Relaxed structures from a DFT study of these cases:
- the reaction Sn(hfac)3* + F* + Hhfac(g) → Sn(hfac)4* + HF(g) at a top Sn atom (originally bonded to 5 O and 1 F) on fluorinated rutile SnO2(110), with 9.3 F per nm²
- the reaction Sn(hfac)4* → Sn vacancy + Sn(hfac)4(g) at a top Sn atom (originally bonded to 5 O and 1 F) on fluorinated rutile SnO2(110), with 9.3 F per nm²
- the reaction Sn* + 4 F* → Sn vacancy + SnF4(g) at a top Sn atom (originally bonded to 5 O and 1 F) on fluorinated rutile SnO2(110), with 9.3 F per nm²
- the reaction Sn* + 4 F* + 4 Hhfac(g) → Sn vacancy + Sn(hfac)4(g) + 4 HF(g) at a top Sn atom (originally bonded to 5 O and 1 F) on fluorinated rutile SnO2(110), with 9.3 F per nm²
- a top Sn atom (originally bonded to 5 O and 1 F) carrying 3 hfac (the surface has 3 F fewer) on fluorinated rutile SnO2(110), with 9.3 F per nm²
- a top Sn atom (originally bonded to 5 O and 1 F) carrying 4 hfac (the surface has 4 F fewer) on fluorinated rutile SnO2(110), with 9.3 F per nm²

They can include metastable forms and reference structures, such as a clean host or a free molecule. Learned potentials proposed many of the starting structures, and made any amorphous part.

A slab (C20F44H4O92Sn48), relaxed in r2SCAN+rVV10 with the first 78 atoms held:
208
Lattice="11.7086 0 0 4.0184 10.9974 0 0 0 35" pbc="T T F"
F 2.622 1.834 6.001
F 5.241 3.667 6.001
F 7.865 5.499 6.001
F 10.487 7.33 6.001
F 13.108 9.16 6
F 4.019 10.996 6
F 7.162 0.92 6.77
F 9.783 2.751 6.77
F 12.404 4.586 6.769
F 3.317 6.419 6.77
F 5.939 8.251 6.77
F 8.559 10.085 6.769
Sn 11.705 0.003 7.896
Sn 2.618 1.837 7.897
Sn 5.239 3.67 7.898
Sn 7.86 5.502 7.898
Sn 10.481 7.336 7.897
Sn 13.102 9.168 7.897
O 9.626 0.187 8.003
O 4.697 1.655 8.011
O 12.247 2.02 8.004
O 7.318 3.487 8.01
O 3.159 3.853 8.006
O 9.939 5.321 8.011
O 5.781 5.686 8.006
O 12.56 7.154 8.012
O 8.402 7.519 8.005
O 3.473 8.987 8.01
O 11.023 9.352 8.005
O 6.094 10.82 8.011
Sn 5.851 0.004 8.1
Sn 8.472 1.837 8.101
Sn 11.093 3.67 8.098
Sn 13.714 5.503 8.1
Sn 4.627 7.336 8.1
Sn 7.248 9.169 8.099
O 7.161 0.921 9.353
O 9.782 2.755 9.352
O 12.402 4.587 9.352
O 3.316 6.42 9.352
O 5.937 8.254 9.352
O 8.558 10.087 9.352
O 11.704 0.006 9.982
O 2.617 1.838 9.983
O 5.239 3.671 9.983
O 7.86 5.503 9.983
O 10.481 7.336 9.983
O 13.102 9.17 9.983
Sn 1.308 0.92 11.277
Sn 3.929 2.753 11.277
Sn 6.55 4.586 11.278
Sn 9.171 6.419 11.278
Sn 11.792 8.252 11.277
Sn 14.413 10.085 11.277
O 9.217 0.772 11.363
Sn 7.162 0.921 11.416
O 5.106 1.071 11.364
O 11.839 2.604 11.364
Sn 9.783 2.753 11.415
O 7.727 2.903 11.363
O 2.751 4.437 11.364
Sn 12.404 4.586 11.414
O 10.348 4.736 11.364
O 5.373 6.27 11.362
Sn 3.317 6.42 11.415
O 12.969 6.569 11.362
O 7.994 8.103 11.363
Sn 5.938 8.252 11.415
O 3.882 8.402 11.363
O 10.614 9.936 11.362
Sn 8.559 10.085 11.415
O 6.503 10.235 11.362
O 11.706 0.004 12.594
O 2.618 1.837 12.595
O 5.239 3.671 12.595
O 7.86 5.504 12.595
O 10.482 7.336 12.595
O 13.102 9.169 12.594
O 7.165 0.922 13.399
O 5.936 8.248 13.438
O 8.595 10.109 13.445
O 9.767 2.741 13.453
O 12.404 4.585 13.462
O 3.3 6.405 13.459
Sn 2.614 1.846 14.644
Sn 7.853 5.511 14.637
Sn 10.49 7.328 14.643
Sn 4.023 10.99 14.638
O 9.675 0.14 14.702
O 4.654 1.696 14.692
O 12.268 1.979 14.706
O 7.292 3.547 14.699
Sn 5.245 3.66 14.663
Sn 11.08 3.66 14.749
O 3.182 3.828 14.721
O 9.909 5.352 14.705
O 5.792 5.659 14.703
O 12.547 7.18 14.715
Sn 4.614 7.326 14.734
O 8.429 7.494 14.682
O 3.452 9.004 14.699
Sn 7.275 9.186 14.688
Sn 13.096 9.175 14.662
O 11.048 9.296 14.692
O 6.083 10.851 14.677
Sn 5.903 0.04 14.776
Sn 8.43 1.806 14.774
Sn 13.705 5.495 14.798
O 7.163 0.922 16.015
O 9.761 2.741 16.024
O 5.962 8.271 15.995
O 8.564 10.091 16.026
O 12.382 4.571 16.083
O 3.332 6.428 16.09
O 2.605 1.827 16.729
O 7.823 5.58 16.718
O 10.475 7.321 16.726
O 4.085 10.932 16.718
O 5.239 3.672 16.758
O 13.104 9.159 16.755
Sn 1.298 0.925 17.984
Sn 3.933 2.723 18.023
Sn 9.672 2.67 18.04
Sn 6.586 4.567 18.004
Sn 9.176 6.402 17.974
Sn 5.968 8.275 17.988
Sn 11.766 8.264 18.028
Sn 14.407 10.119 18
Sn 8.679 10.167 18.029
O 11.79 2.555 18.096
O 2.763 4.403 18.096
O 10.29 4.697 18.109
O 5.431 6.291 18.145
O 12.938 6.585 18.099
O 3.922 8.442 18.128
Sn 12.369 4.558 18.17
Sn 3.309 6.415 18.162
O 8.004 8.126 18.191
O 6.537 10.237 18.22
O 9.449 0.765 18.398
O 7.808 3.125 18.417
O 4.86 1.063 18.459
O 10.523 9.704 18.461
F 5.187 3.79 19.335
F 10.486 7.133 19.346
F 13.185 9.088 19.332
F 2.436 1.935 19.355
F 7.829 5.706 19.368
F 4.183 10.888 19.353
F 12.368 4.53 20.095
F 3.365 6.469 20.088
F 10.048 2.884 20.444
F 5.75 8.249 20.403
F 7.749 8.854 21.039
F 12.386 7.153 21.15
F 11.897 1.985 21.199
H 4.952 6.176 21.4
C 10.665 2.324 21.535
C 6.63 8.295 21.481
F 9.982 1.224 21.84
F 5.346 2.519 21.796
F 3.837 4.079 21.773
C 5.867 5.946 21.932
C 6.862 6.892 22.057
C 4.919 3.627 22.405
C 12.64 7.198 22.448
F 6.07 9.099 22.371
C 6.05 4.673 22.489
O 7.99 6.821 22.639
C 10.595 3.335 22.686
O 9.485 3.938 22.703
F 13.372 8.292 22.703
F 13.379 6.124 22.782
O 10.491 6.332 22.862
O 7.059 4.266 23.104
C 11.338 7.159 23.274
H 12.558 2.862 23.358
C 11.658 3.419 23.566
F 4.555 3.289 23.658
Sn 8.787 5.425 24.013
C 11.258 7.964 24.413
H 12.057 8.654 24.631
C 11.596 4.217 24.709
F 4.113 6.17 24.872
F 2.185 3.698 25.134
O 10.648 4.942 25.097
O 6.961 6.054 25.058
F 7.472 1.109 25.171
O 9.172 7.118 25.22
O 8.467 3.731 25.279
C 10.188 7.877 25.28
C 12.801 4.257 25.664
C 6.147 5.377 25.736
C 7.429 3.34 25.889
F 13.086 5.525 25.975
C 4.828 6.118 26.011
C 6.29 4.068 26.186
C 7.505 1.857 26.285
F 9.138 9.694 26.345
F 5.059 7.367 26.412
C 10.133 8.81 26.499
H 5.487 3.601 26.732
F 11.272 9.493 26.668
F 12.505 3.605 26.796
F 8.645 1.596 26.929
F 4.089 5.505 26.94
F 6.485 1.488 27.066
F 9.9 8.109 27.612

A slab (C20F44H4O92Sn48), relaxed in r2SCAN+rVV10 with the first 78 atoms held:
208
Lattice="11.7086 0 0 4.0184 10.9974 0 0 0 35" pbc="T T F"
F 2.622 1.834 6.001
F 5.241 3.667 6.001
F 7.865 5.499 6.001
F 10.487 7.33 6.001
F 13.108 9.16 6
F 4.019 10.996 6
F 7.162 0.92 6.77
F 9.783 2.751 6.77
F 12.404 4.586 6.769
F 3.317 6.419 6.77
F 5.939 8.251 6.77
F 8.559 10.085 6.769
Sn 11.705 0.003 7.896
Sn 2.618 1.837 7.897
Sn 5.239 3.67 7.898
Sn 7.86 5.502 7.898
Sn 10.481 7.336 7.897
Sn 13.102 9.168 7.897
O 9.626 0.187 8.003
O 4.697 1.655 8.011
O 12.247 2.02 8.004
O 7.318 3.487 8.01
O 3.159 3.853 8.006
O 9.939 5.321 8.011
O 5.781 5.686 8.006
O 12.56 7.154 8.012
O 8.402 7.519 8.005
O 3.473 8.987 8.01
O 11.023 9.352 8.005
O 6.094 10.82 8.011
Sn 5.851 0.004 8.1
Sn 8.472 1.837 8.101
Sn 11.093 3.67 8.098
Sn 13.714 5.503 8.1
Sn 4.627 7.336 8.1
Sn 7.248 9.169 8.099
O 7.161 0.921 9.353
O 9.782 2.755 9.352
O 12.402 4.587 9.352
O 3.316 6.42 9.352
O 5.937 8.254 9.352
O 8.558 10.087 9.352
O 11.704 0.006 9.982
O 2.617 1.838 9.983
O 5.239 3.671 9.983
O 7.86 5.503 9.983
O 10.481 7.336 9.983
O 13.102 9.17 9.983
Sn 1.308 0.92 11.277
Sn 3.929 2.753 11.277
Sn 6.55 4.586 11.278
Sn 9.171 6.419 11.278
Sn 11.792 8.252 11.277
Sn 14.413 10.085 11.277
O 9.217 0.772 11.363
Sn 7.162 0.921 11.416
O 5.106 1.071 11.364
O 11.839 2.604 11.364
Sn 9.783 2.753 11.415
O 7.727 2.903 11.363
O 2.751 4.437 11.364
Sn 12.404 4.586 11.414
O 10.348 4.736 11.364
O 5.373 6.27 11.362
Sn 3.317 6.42 11.415
O 12.969 6.569 11.362
O 7.994 8.103 11.363
Sn 5.938 8.252 11.415
O 3.882 8.402 11.363
O 10.614 9.936 11.362
Sn 8.559 10.085 11.415
O 6.503 10.235 11.362
O 11.706 0.004 12.594
O 2.618 1.837 12.595
O 5.239 3.671 12.595
O 7.86 5.504 12.595
O 10.482 7.336 12.595
O 13.102 9.169 12.594
O 7.165 0.922 13.399
O 5.933 8.251 13.441
O 8.592 10.11 13.446
O 9.767 2.74 13.452
O 12.406 4.587 13.462
O 3.299 6.409 13.461
Sn 2.614 1.848 14.643
Sn 7.852 5.512 14.641
Sn 10.486 7.327 14.641
Sn 4.022 10.992 14.632
O 9.674 0.141 14.698
O 4.654 1.697 14.694
O 12.268 1.981 14.705
O 7.293 3.547 14.698
Sn 5.245 3.662 14.663
Sn 11.08 3.662 14.746
O 3.183 3.83 14.72
O 9.908 5.352 14.702
O 5.792 5.66 14.701
O 12.543 7.18 14.719
Sn 4.615 7.327 14.742
O 8.426 7.495 14.678
O 3.453 9.006 14.702
Sn 7.272 9.187 14.691
Sn 13.096 9.175 14.658
O 11.046 9.295 14.691
O 6.081 10.853 14.68
Sn 5.903 0.039 14.776
Sn 8.429 1.806 14.773
Sn 13.707 5.498 14.803
O 7.162 0.922 16.015
O 9.763 2.739 16.022
O 5.966 8.272 16.005
O 8.564 10.089 16.028
O 12.379 4.569 16.083
O 3.333 6.429 16.095
O 2.606 1.832 16.727
O 7.821 5.582 16.724
O 10.456 7.324 16.723
O 13.102 9.165 16.744
O 4.08 10.942 16.712
O 5.243 3.674 16.757
Sn 1.292 0.931 17.972
Sn 3.938 2.731 18.021
Sn 9.668 2.678 18.036
Sn 6.583 4.567 18.017
Sn 9.17 6.408 17.989
Sn 5.967 8.277 18.003
Sn 11.758 8.261 18.006
Sn 14.407 10.124 17.983
Sn 8.682 10.172 18.031
O 11.781 2.56 18.121
O 2.757 4.4 18.09
O 10.28 4.7 18.103
O 5.433 6.296 18.138
O 12.94 6.596 18.077
O 3.919 8.455 18.133
Sn 12.364 4.569 18.17
Sn 3.311 6.415 18.174
O 8.006 8.138 18.24
O 6.532 10.245 18.209
O 9.443 0.767 18.392
O 7.797 3.106 18.414
O 10.532 9.716 18.443
O 4.851 1.064 18.479
F 2.434 1.929 19.341
F 5.182 3.774 19.34
F 10.51 7.135 19.345
F 13.162 9.109 19.307
F 7.825 5.686 19.355
F 4.175 10.917 19.364
F 12.33 4.598 20.084
F 3.381 6.453 20.085
F 5.798 8.35 20.386
F 9.875 2.791 20.517
F 8.165 3.825 21.402
H 10.074 0.373 21.531
F 2.827 3.408 21.529
F 7.379 7.322 21.497
F 12.737 7.728 21.507
C 9.002 0.303 21.634
C 8.972 2.801 21.563
C 6.569 8.349 21.565
F 14.523 8.974 21.619
C 8.226 1.454 21.662
F 1.032 2.179 21.684
C 7.309 9.696 21.698
H 5.454 10.774 21.693
C 6.531 10.84 21.74
O 8.569 9.615 21.793
C 12.405 10.068 21.802
C 3.142 1.08 21.879
O 4.387 1.276 21.904
O 6.984 1.54 21.868
O 11.157 9.862 21.857
C 2.294 2.345 22.108
C 13.262 8.814 22.054
F 5.688 8.173 22.538
F 9.714 2.994 22.658
Sn 5.788 0.058 22.985
F 2.253 2.561 23.434
F 6.062 4.833 23.395
F 13.316 8.628 23.384
F 8.909 6.028 23.66
O 10.079 9.026 23.932
O 5.501 2.02 24.011
F 10.923 6.597 24.225
O 7.43 0.125 24.351
F 10.215 0.245 24.45
C 9.222 8.25 24.391
O 8.17 10.918 24.351
C 6.359 2.783 24.5
C 9.644 6.77 24.51
C 5.91 4.254 24.596
F 5.415 10.931 24.557
C 8.056 1.116 24.848
C 7.929 8.59 24.818
C 7.535 9.911 24.809
C 7.645 2.431 24.928
F 4.634 4.345 24.951
H 7.278 7.833 25.228
C 9.423 0.715 25.424
H 8.296 3.174 25.359
C 6.196 10.306 25.449
F 6.647 4.949 25.48
F 9.41 6.309 25.751
F 5.526 9.246 25.911
F 10.049 1.745 26.003
F 13.289 10.748 26.336
F 2.393 0.147 26.468

A slab (C20F44H4O92Sn48), relaxed in r2SCAN+rVV10 with the first 78 atoms held:
208
Lattice="11.7086 0 0 4.0184 10.9974 0 0 0 35" pbc="T T F"
F 2.622 1.834 6.001
F 5.241 3.667 6.001
F 7.865 5.499 6.001
F 10.487 7.33 6.001
F 13.108 9.16 6
F 4.019 10.996 6
F 7.162 0.92 6.77
F 9.783 2.751 6.77
F 12.404 4.586 6.769
F 3.317 6.419 6.77
F 5.939 8.251 6.77
F 8.559 10.085 6.769
Sn 11.705 0.003 7.896
Sn 2.618 1.837 7.897
Sn 5.239 3.67 7.898
Sn 7.86 5.502 7.898
Sn 10.481 7.336 7.897
Sn 13.102 9.168 7.897
O 9.626 0.187 8.003
O 4.697 1.655 8.011
O 12.247 2.02 8.004
O 7.318 3.487 8.01
O 3.159 3.853 8.006
O 9.939 5.321 8.011
O 5.781 5.686 8.006
O 12.56 7.154 8.012
O 8.402 7.519 8.005
O 3.473 8.987 8.01
O 11.023 9.352 8.005
O 6.094 10.82 8.011
Sn 5.851 0.004 8.1
Sn 8.472 1.837 8.101
Sn 11.093 3.67 8.098
Sn 13.714 5.503 8.1
Sn 4.627 7.336 8.1
Sn 7.248 9.169 8.099
O 7.161 0.921 9.353
O 9.782 2.755 9.352
O 12.402 4.587 9.352
O 3.316 6.42 9.352
O 5.937 8.254 9.352
O 8.558 10.087 9.352
O 11.704 0.006 9.982
O 2.617 1.838 9.983
O 5.239 3.671 9.983
O 7.86 5.503 9.983
O 10.481 7.336 9.983
O 13.102 9.17 9.983
Sn 1.308 0.92 11.277
Sn 3.929 2.753 11.277
Sn 6.55 4.586 11.278
Sn 9.171 6.419 11.278
Sn 11.792 8.252 11.277
Sn 14.413 10.085 11.277
O 9.217 0.772 11.363
Sn 7.162 0.921 11.416
O 5.106 1.071 11.364
O 11.839 2.604 11.364
Sn 9.783 2.753 11.415
O 7.727 2.903 11.363
O 2.751 4.437 11.364
Sn 12.404 4.586 11.414
O 10.348 4.736 11.364
O 5.373 6.27 11.362
Sn 3.317 6.42 11.415
O 12.969 6.569 11.362
O 7.994 8.103 11.363
Sn 5.938 8.252 11.415
O 3.882 8.402 11.363
O 10.614 9.936 11.362
Sn 8.559 10.085 11.415
O 6.503 10.235 11.362
O 11.706 0.004 12.594
O 2.618 1.837 12.595
O 5.239 3.671 12.595
O 7.86 5.504 12.595
O 10.482 7.336 12.595
O 13.102 9.169 12.594
O 7.164 0.925 13.399
O 5.932 8.252 13.439
O 8.592 10.11 13.446
O 9.764 2.744 13.452
O 12.404 4.59 13.464
O 3.296 6.41 13.462
Sn 2.612 1.85 14.644
Sn 7.85 5.512 14.636
Sn 10.488 7.331 14.641
Sn 4.022 10.992 14.635
O 9.674 0.141 14.694
O 4.652 1.697 14.698
O 12.266 1.982 14.702
O 7.291 3.547 14.703
Sn 5.243 3.662 14.666
Sn 11.079 3.663 14.745
O 3.181 3.832 14.717
O 9.907 5.355 14.711
O 5.79 5.659 14.696
O 12.545 7.181 14.719
Sn 4.613 7.326 14.738
O 8.427 7.495 14.677
O 3.452 9.005 14.704
Sn 7.273 9.187 14.69
Sn 13.096 9.176 14.659
O 11.048 9.298 14.687
O 6.084 10.854 14.681
Sn 5.902 0.041 14.773
Sn 8.43 1.806 14.776
Sn 13.706 5.498 14.806
O 7.161 0.918 16.015
O 9.764 2.741 16.02
O 5.967 8.263 15.997
O 8.575 10.081 16.027
O 12.38 4.568 16.087
O 3.336 6.427 16.101
O 2.594 1.848 16.729
O 7.807 5.592 16.716
O 10.465 7.336 16.724
O 13.102 9.162 16.749
O 4.082 10.942 16.71
O 5.229 3.685 16.762
Sn 1.289 0.934 17.977
Sn 3.928 2.73 18.031
Sn 9.663 2.67 18.032
Sn 6.579 4.575 18.014
Sn 9.167 6.404 17.964
Sn 5.971 8.28 17.99
Sn 11.766 8.271 18.02
Sn 14.414 10.117 17.99
Sn 8.674 10.175 18.03
O 11.774 2.563 18.139
O 2.75 4.405 18.116
O 10.273 4.693 18.094
O 12.94 6.597 18.085
O 3.93 8.452 18.138
Sn 12.357 4.571 18.174
O 5.433 6.302 18.159
Sn 3.309 6.419 18.181
O 8.008 8.132 18.222
O 6.529 10.246 18.164
O 9.426 0.755 18.327
O 7.798 3.122 18.397
O 4.864 1.069 18.452
O 10.502 9.678 18.519
F 5.19 3.786 19.335
F 10.515 7.089 19.329
F 13.183 9.102 19.324
F 2.433 1.91 19.353
F 7.839 5.698 19.365
F 4.172 10.912 19.353
F 12.284 4.622 20.091
F 3.369 6.495 20.097
F 6.085 8.418 20.461
F 7.742 1.213 20.609
F 9.624 2.335 20.65
F 7.7 9.878 20.762
F 3.114 3.861 21.176
F 12.153 7.695 21.312
C 8.745 1.597 21.385
C 7.023 8.89 21.368
H 9.72 8.829 21.464
F 4.605 2.336 21.592
F 9.397 0.517 21.815
C 7.918 7.74 21.83
C 9.282 7.909 21.822
C 3.853 3.3 22.133
O 7.223 6.741 22.213
O 8.327 3.692 22.335
C 10.11 6.86 22.268
C 11.631 7.118 22.392
F 6.336 9.405 22.367
C 8.208 2.456 22.543
O 5.923 4.421 22.471
O 9.714 5.753 22.668
F 12.295 6.007 22.664
C 4.726 4.36 22.839
F 3.019 2.723 23.014
F 11.811 7.978 23.427
H 7.637 0.716 23.626
C 7.621 1.796 23.617
Sn 7.672 5.239 23.614
C 4.098 5.132 23.817
H 3.036 5.022 23.975
F 11.723 3.097 24.338
C 4.815 6.019 24.593
O 6.065 6.227 24.614
C 6.984 2.455 24.664
O 9.301 4.257 24.752
O 8.429 6.855 24.81
F 9.569 9.298 24.756
O 6.851 3.695 24.858
F 5.053 1.245 25.226
C 10.334 4.753 25.264
C 9.549 7.024 25.375
F 4.332 8.183 25.392
C 11.457 3.726 25.485
C 10.532 6.082 25.628
F 2.739 6.724 25.55
C 4.069 6.892 25.613
C 6.258 1.593 25.711
C 9.775 8.482 25.801
F 12.587 4.297 25.921
F 6.938 0.471 25.977
H 11.463 6.386 26.078
F 11.014 8.686 26.257
F 11.074 2.813 26.386
F 6.077 2.255 26.846
F 8.912 8.819 26.765
F 4.465 6.591 26.855
